Relaxed surfaces of CaErTe2 (R-3m)

Miller indices refer to the conventional cell with roughly a = 4.4 Å, c = 21.5 Å. A slab's termination, or an adsorbate's site, needn't be the most stable one. Unless it was free, the lattice is the bulk crystal's, which may come from another functional.

A (10-14) slab (5 Ca, 5 Er and 10 Te atoms), relaxed in r2SCAN+rVV10:
20
Lattice="4.3385 0 0 0 8.7883 0 0 0 27.6912" pbc="T T F"
Te 0 0.093 7.473
Te 0 4.655 7.475
Ca 2.169 2.344 7.764
Er 2.169 6.802 7.937
Er 0 0.08 10.608
Ca 0 4.506 10.691
Te 2.169 2.251 10.803
Te 2.169 6.736 10.828
Te 0 0.111 13.779
Er 2.169 2.252 13.846
Ca 2.169 6.646 13.846
Te 0 4.394 13.912
Te 2.169 2.254 16.889
Te 2.169 6.557 16.863
Ca 0 8.787 17
Er 0 4.424 17.083
Er 2.169 6.491 19.754
Ca 2.169 2.161 19.927
Te 0 4.411 20.218
Te 0 8.638 20.216

A (10-17) slab (14 Ca, 14 Er and 28 Te atoms), relaxed in r2SCAN+rVV10:
56
Lattice="4.3385 0 0 0 22.7154 0 0 0 32.0007" pbc="T T F"
Ca 0 22.665 7.78
Te 0 9.092 8.23
Te 2.169 20.463 8.166
Er 2.169 7.239 9.046
Er 0 18.602 9.164
Te 0 5.047 9.252
Te 2.169 16.436 9.252
Ca 2.169 2.874 9.92
Ca 0 14.32 10.085
Te 2.169 12.14 10.528
Te 0 0.74 10.723
Er 0 10.076 11.071
Er 2.169 21.351 11.155
Te 2.169 7.997 11.869
Te 0 19.352 11.965
Ca 0 5.761 12.366
Ca 2.169 17.161 12.393
Te 2.169 3.623 13.026
Te 0 15.03 13.06
Er 2.169 12.934 13.536
Er 0 1.552 13.631
Te 0 10.841 14.057
Te 2.169 22.181 14.151
Ca 2.169 8.716 14.864
Ca 0 20.072 14.938
Te 0 6.542 15.42
Te 2.169 17.909 15.483
Er 2.169 4.472 16
Er 0 15.83 16
Te 2.169 13.75 16.517
Te 0 2.402 16.581
Ca 2.169 0.228 17.136
Ca 0 11.587 17.063
Te 2.169 9.478 17.85
Te 0 20.818 17.944
Er 0 7.392 18.37
Er 2.169 18.726 18.464
Te 0 16.63 18.941
Te 2.169 5.321 18.974
Ca 0 3.183 19.634
Ca 2.169 14.498 19.608
Te 0 12.308 20.036
Te 2.169 0.947 20.132
Er 2.169 10.308 20.845
Er 0 21.583 20.929
Te 0 8.204 21.278
Te 2.169 19.519 21.473
Ca 0 17.34 21.915
Ca 2.169 6.07 22.08
Te 0 3.897 22.749
Te 2.169 15.223 22.749
Er 0 13.057 22.836
Er 2.169 1.705 22.955
Te 2.169 11.197 23.835
Te 0 22.568 23.771
Ca 0 8.994 24.221
